Relaxed structures: P63/mmc MoSe2(0001) on Pna21 MgGeN2(010)

6 cells of MoSe2(0001) on 2 of MgGeN2(010), with [1-100] along [100]; the film is strained by +4.0% and −4.2% in the plane and +0.5% along its normal. The learned potential PET-MAD placed the film on the substrate, for up to three pairs of terminations. DFT then relaxed up to 6 Å on each side of the interface, with the rest of the substrate held and the rest of the film rigid, and the same atoms of each slab alone.

The interface (24 Ge, 24 Mg, 24 Mo, 48 N and 48 Se atoms), relaxed in r2SCAN+rVV10:
168
Lattice="0 5.4905 0 -10.3235 0 0 0 0 57.6" pbc="T T F"
N -7.242 2.248 6.603
N -2.08 2.248 6.603
Mg -5.24 2.253 6.762
Mg -0.079 2.253 6.762
N -9.616 0.36 6.879
N -4.454 0.36 6.879
Ge -7.863 0.684 7.039
Ge -2.702 0.684 7.039
Mg -7.753 3.246 8.331
Mg -2.591 3.246 8.331
N -7.038 5.142 8.283
N -1.877 5.142 8.283
Ge -5.182 5.087 8.388
Ge -0.021 5.087 8.388
N -9.848 3.3 8.497
N -4.686 3.3 8.497
N -9.836 0.559 9.914
N -4.675 0.559 9.914
Ge -5.209 2.349 10.026
Ge -0.047 2.349 10.026
Mg -7.737 0.473 10.084
Mg -2.575 0.473 10.084
N -7.064 2.425 10.146
N -1.902 2.425 10.146
N -9.642 3.075 11.563
N -4.48 3.075 11.563
Ge -7.783 3.15 11.686
Ge -2.621 3.15 11.686
Mg -5.162 5.024 11.668
Mg 0 5.024 11.668
N -7.254 4.941 11.801
N -2.093 4.941 11.801
N -7.254 2.195 13.207
N -2.093 2.195 13.207
Ge -7.783 0.405 13.323
Ge -2.621 0.405 13.323
Mg -5.162 2.278 13.34
Mg 0 2.278 13.34
N -9.642 0.33 13.445
N -4.48 0.33 13.445
N -7.061 5.161 14.86
N -1.9 5.161 14.86
Mg -7.743 3.212 14.965
Mg -2.581 3.212 14.965
Ge -5.202 5.086 14.982
Ge -0.04 5.086 14.982
N -9.835 3.295 15.098
N -4.673 3.295 15.098
N -9.835 0.55 16.504
N -4.673 0.55 16.504
Mg -7.743 0.467 16.637
Mg -2.581 0.467 16.637
Ge -5.202 2.34 16.619
Ge -0.04 2.34 16.619
N -7.061 2.415 16.742
N -1.9 2.415 16.742
N -9.642 3.075 18.156
N -4.48 3.075 18.156
Ge -7.783 3.15 18.279
Ge -2.621 3.15 18.279
Mg -5.162 5.024 18.261
Mg 0 5.024 18.261
N -7.254 4.941 18.394
N -2.093 4.941 18.394
N -7.254 2.195 19.8
N -2.093 2.195 19.8
Ge -7.783 0.405 19.916
Ge -2.621 0.405 19.916
Mg -5.162 2.278 19.933
Mg 0 2.278 19.933
N -9.641 0.329 20.045
N -4.479 0.333 20.051
Mg -7.739 3.22 21.527
Mg -2.582 3.221 21.52
N -7.061 5.171 21.457
N -1.906 5.17 21.457
Ge -5.204 5.096 21.593
Ge -0.047 5.087 21.585
N -9.835 3.297 21.685
N -4.677 3.302 21.683
N -9.844 0.551 23.103
N -4.684 0.557 23.133
Ge -0.034 2.332 23.211
Ge -5.177 2.351 23.22
Mg -7.768 0.498 23.25
Mg -2.585 0.496 23.276
N -7.036 2.391 23.323
N -1.892 2.394 23.307
Ge -7.888 3.397 24.572
Ge -2.681 3.447 24.559
N -9.64 3.078 24.724
N -4.447 3.166 24.703
Mg -10.309 5.023 24.907
Mg -5.292 5.024 24.88
N -7.316 4.996 24.977
N -2.006 4.998 24.972
Se -7.902 2.111 27.807
Se -1.096 2.117 27.82
Se -9.675 4.865 27.807
Se -4.484 2.117 27.882
Se -6.151 4.864 27.867
Se -2.814 4.866 27.882
Mo -9.659 1.247 29.451
Mo -6.209 1.234 29.515
Mo -2.776 1.227 29.534
Mo -7.927 3.982 29.455
Mo -1.069 3.98 29.484
Mo -4.486 3.972 29.56
Se -7.956 2.13 31.123
Se -1.028 2.121 31.144
Se -9.649 4.873 31.105
Se -4.499 2.097 31.199
Se -6.244 4.856 31.167
Se -2.751 4.853 31.193
Se -9.655 1.28 34.355
Se -6.214 1.28 34.355
Se -2.773 1.28 34.355
Se -7.935 4.025 34.355
Se -4.494 4.025 34.355
Se -1.052 4.025 34.355
Mo -7.935 2.165 36.016
Mo -4.494 2.165 36.016
Mo -1.053 2.165 36.016
Mo -9.656 4.91 36.016
Mo -6.214 4.91 36.016
Mo -2.773 4.91 36.016
Se -9.655 1.28 37.678
Se -6.214 1.28 37.678
Se -2.773 1.28 37.678
Se -7.935 4.025 37.678
Se -4.494 4.025 37.678
Se -1.052 4.025 37.678
Se -7.934 2.177 40.957
Se -4.492 2.177 40.957
Se -1.051 2.177 40.957
Se -9.654 4.922 40.957
Se -6.213 4.922 40.957
Se -2.772 4.922 40.957
Mo -9.655 1.292 42.618
Mo -6.213 1.292 42.618
Mo -2.772 1.292 42.618
Mo -7.934 4.037 42.618
Mo -4.493 4.037 42.618
Mo -1.052 4.037 42.618
Se -7.934 2.176 44.279
Se -4.493 2.176 44.279
Se -1.052 2.176 44.279
Se -9.654 4.922 44.279
Se -6.213 4.922 44.279
Se -2.772 4.922 44.279
Se -9.652 1.263 47.61
Se -6.211 1.263 47.61
Se -2.77 1.263 47.61
Se -7.932 4.008 47.61
Se -4.49 4.008 47.61
Se -1.049 4.008 47.61
Mo -7.931 2.147 49.261
Mo -4.49 2.147 49.261
Mo -1.049 2.147 49.261
Mo -9.652 4.892 49.261
Mo -6.21 4.892 49.261
Mo -2.769 4.892 49.261
Se -9.649 1.264 50.918
Se -6.208 1.264 50.918
Se -2.767 1.264 50.918
Se -7.929 4.009 50.918
Se -4.488 4.009 50.918
Se -1.046 4.009 50.918

The strained slab of P63/mmc MoSe2(0001) alone (24 Mo and 48 Se atoms), relaxed in r2SCAN+rVV10:
72
Lattice="0 5.4905 0 -10.3235 0 0 0 0 38.4" pbc="T T F"
Se -7.99 2.108 7.622
Se -4.549 2.108 7.622
Se -1.107 2.108 7.622
Se -9.71 4.853 7.622
Se -6.269 4.853 7.622
Se -2.828 4.853 7.622
Mo -9.71 1.224 9.278
Mo -6.269 1.224 9.278
Mo -2.828 1.224 9.278
Mo -7.99 3.97 9.278
Mo -4.548 3.97 9.278
Mo -1.107 3.97 9.278
Se -7.99 2.107 10.935
Se -4.548 2.107 10.935
Se -1.107 2.107 10.935
Se -9.71 4.852 10.935
Se -6.269 4.852 10.935
Se -2.828 4.853 10.935
Se -9.714 1.198 14.238
Se -6.273 1.198 14.238
Se -2.832 1.198 14.238
Se -7.994 3.943 14.238
Se -4.553 3.943 14.238
Se -1.111 3.943 14.238
Mo -7.994 2.083 15.899
Mo -4.553 2.083 15.899
Mo -1.112 2.083 15.899
Mo -9.715 4.829 15.899
Mo -6.273 4.829 15.899
Mo -2.832 4.829 15.899
Se -9.714 1.198 17.561
Se -6.273 1.198 17.561
Se -2.832 1.198 17.561
Se -7.994 3.943 17.561
Se -4.553 3.943 17.561
Se -1.111 3.943 17.561
Se -7.993 2.095 20.84
Se -4.551 2.095 20.84
Se -1.11 2.095 20.84
Se -9.713 4.84 20.84
Se -6.272 4.84 20.84
Se -2.831 4.84 20.84
Mo -9.713 1.21 22.501
Mo -6.272 1.21 22.501
Mo -2.831 1.21 22.501
Mo -7.993 3.956 22.501
Mo -4.552 3.956 22.501
Mo -1.111 3.956 22.501
Se -7.993 2.095 24.162
Se -4.552 2.095 24.162
Se -1.111 2.095 24.162
Se -9.713 4.84 24.162
Se -6.272 4.84 24.162
Se -2.831 4.84 24.162
Se -9.711 1.181 27.493
Se -6.27 1.181 27.493
Se -2.829 1.181 27.493
Se -7.991 3.927 27.493
Se -4.55 3.927 27.493
Se -1.108 3.927 27.493
Mo -7.99 2.065 29.145
Mo -4.549 2.065 29.145
Mo -1.108 2.065 29.145
Mo -9.711 4.81 29.145
Mo -6.269 4.81 29.145
Mo -2.828 4.81 29.145
Se -9.709 1.182 30.801
Se -6.267 1.182 30.801
Se -2.826 1.182 30.801
Se -7.988 3.928 30.801
Se -4.547 3.928 30.801
Se -1.105 3.928 30.801

The interface (24 Ge, 24 Mg, 24 Mo, 48 N and 48 Se atoms), relaxed in r2SCAN+rVV10:
168
Lattice="0 5.4905 0 -10.3235 0 0 0 0 57.6" pbc="T T F"
N -9.661 3.072 6.592
N -4.499 3.072 6.592
Mg -5.223 4.936 6.742
Mg -0.061 4.936 6.742
N -7.23 4.948 6.876
N -2.068 4.948 6.876
Ge -7.996 3.316 7.01
Ge -2.834 3.316 7.01
N -7.238 2.194 8.247
N -2.076 2.194 8.247
Mg -5.177 2.266 8.341
Mg -0.015 2.266 8.341
Ge -7.791 0.418 8.361
Ge -2.629 0.418 8.361
N -9.643 0.328 8.48
N -4.481 0.328 8.48
N -7.062 5.176 9.901
N -1.9 5.176 9.901
Mg -7.742 3.223 10.041
Mg -2.58 3.223 10.041
Ge -5.204 5.089 10.026
Ge -0.043 5.089 10.026
N -9.845 3.295 10.136
N -4.683 3.295 10.136
N -9.835 0.55 11.545
N -4.673 0.55 11.545
Mg -7.743 0.467 11.678
Mg -2.581 0.467 11.678
Ge -5.202 2.34 11.661
Ge -0.04 2.34 11.661
N -7.061 2.415 11.784
N -1.9 2.415 11.784
N -9.642 3.075 13.198
N -4.48 3.075 13.198
Ge -7.783 3.15 13.321
Ge -2.621 3.15 13.321
Mg -5.162 5.024 13.303
Mg 0 5.024 13.303
N -7.254 4.941 13.436
N -2.093 4.941 13.436
N -7.254 2.195 14.842
N -2.093 2.195 14.842
Ge -7.783 0.405 14.957
Ge -2.621 0.405 14.957
Mg -5.162 2.278 14.975
Mg 0 2.278 14.975
N -9.642 0.33 15.08
N -4.48 0.33 15.08
N -7.061 5.161 16.494
N -1.9 5.161 16.494
Mg -7.743 3.212 16.6
Mg -2.581 3.212 16.6
Ge -5.202 5.086 16.617
Ge -0.04 5.086 16.617
N -9.835 3.295 16.733
N -4.673 3.295 16.733
N -9.835 0.55 18.139
N -4.673 0.55 18.139
Mg -7.743 0.467 18.271
Mg -2.581 0.467 18.271
Ge -5.202 2.34 18.254
Ge -0.04 2.34 18.254
N -7.061 2.415 18.377
N -1.9 2.415 18.377
N -9.642 3.075 19.791
N -4.48 3.075 19.791
Ge -7.783 3.15 19.914
Ge -2.621 3.15 19.914
Mg -5.162 5.024 19.896
Mg 0 5.024 19.896
N -7.257 4.94 20.041
N -2.096 4.94 20.037
N -7.264 2.198 21.442
N -2.1 2.2 21.441
Mg -5.168 2.266 21.534
Mg -0.001 2.275 21.544
Ge -7.787 0.403 21.566
Ge -2.629 0.407 21.559
N -9.646 0.323 21.669
N -4.49 0.317 21.664
N -7.069 5.159 23.115
N -1.909 5.161 23.099
Mg -7.751 3.216 23.243
Mg -2.605 3.225 23.235
Ge -5.21 5.074 23.212
Ge -0.058 5.087 23.21
N -9.811 3.317 23.334
N -4.66 3.299 23.315
Ge -5.386 2.168 24.562
Ge -0.252 2.212 24.584
N -4.603 0.542 24.674
N -9.836 0.561 24.695
Mg -7.824 0.528 24.884
Mg -2.591 0.532 24.887
N -7.062 2.385 24.971
N -1.93 2.444 24.981
Se -1.775 0.635 27.819
Se -3.507 3.401 27.829
Se -0.005 3.406 27.816
Se -8.585 0.648 27.854
Se -5.217 0.65 27.875
Se -6.902 3.408 27.878
Mo -6.905 1.55 29.536
Mo -3.481 1.539 29.493
Mo -0.029 1.533 29.46
Mo -8.627 4.278 29.516
Mo -5.195 4.285 29.537
Mo -1.754 4.264 29.471
Se -1.743 0.644 31.119
Se -0.043 3.383 31.134
Se -8.655 0.661 31.156
Se -5.179 0.666 31.184
Se -6.918 3.411 31.196
Se -3.453 3.394 31.158
Se -6.91 1.476 34.344
Se -3.469 1.476 34.344
Se -0.028 1.476 34.344
Se -8.631 4.222 34.344
Se -5.19 4.222 34.344
Se -1.749 4.222 34.344
Mo -8.631 0.591 36.005
Mo -5.19 0.591 36.005
Mo -1.749 0.591 36.005
Mo -6.911 3.336 36.005
Mo -3.47 3.336 36.005
Mo -0.028 3.336 36.005
Se -6.91 1.476 37.666
Se -3.469 1.476 37.666
Se -0.028 1.476 37.666
Se -8.631 4.222 37.666
Se -5.19 4.222 37.666
Se -1.749 4.222 37.666
Se -8.63 0.579 40.946
Se -5.189 0.579 40.946
Se -1.748 0.579 40.946
Se -6.909 3.325 40.946
Se -3.468 3.325 40.946
Se -0.027 3.325 40.946
Mo -6.91 1.464 42.607
Mo -3.468 1.464 42.607
Mo -0.027 1.464 42.607
Mo -8.63 4.21 42.607
Mo -5.189 4.21 42.607
Mo -1.748 4.21 42.607
Se -8.63 0.58 44.268
Se -5.189 0.58 44.268
Se -1.748 0.58 44.268
Se -6.91 3.325 44.268
Se -3.468 3.325 44.268
Se -0.027 3.325 44.268
Se -6.907 1.493 47.599
Se -3.466 1.493 47.599
Se -0.025 1.493 47.599
Se -8.628 4.238 47.599
Se -5.187 4.238 47.599
Se -1.746 4.238 47.599
Mo -8.627 0.61 49.25
Mo -5.186 0.61 49.25
Mo -1.745 0.61 49.25
Mo -6.907 3.355 49.25
Mo -3.466 3.355 49.25
Mo -0.024 3.355 49.25
Se -6.904 1.492 50.907
Se -3.463 1.492 50.907
Se -0.022 1.492 50.907
Se -8.625 4.237 50.907
Se -5.184 4.237 50.907
Se -1.743 4.237 50.907
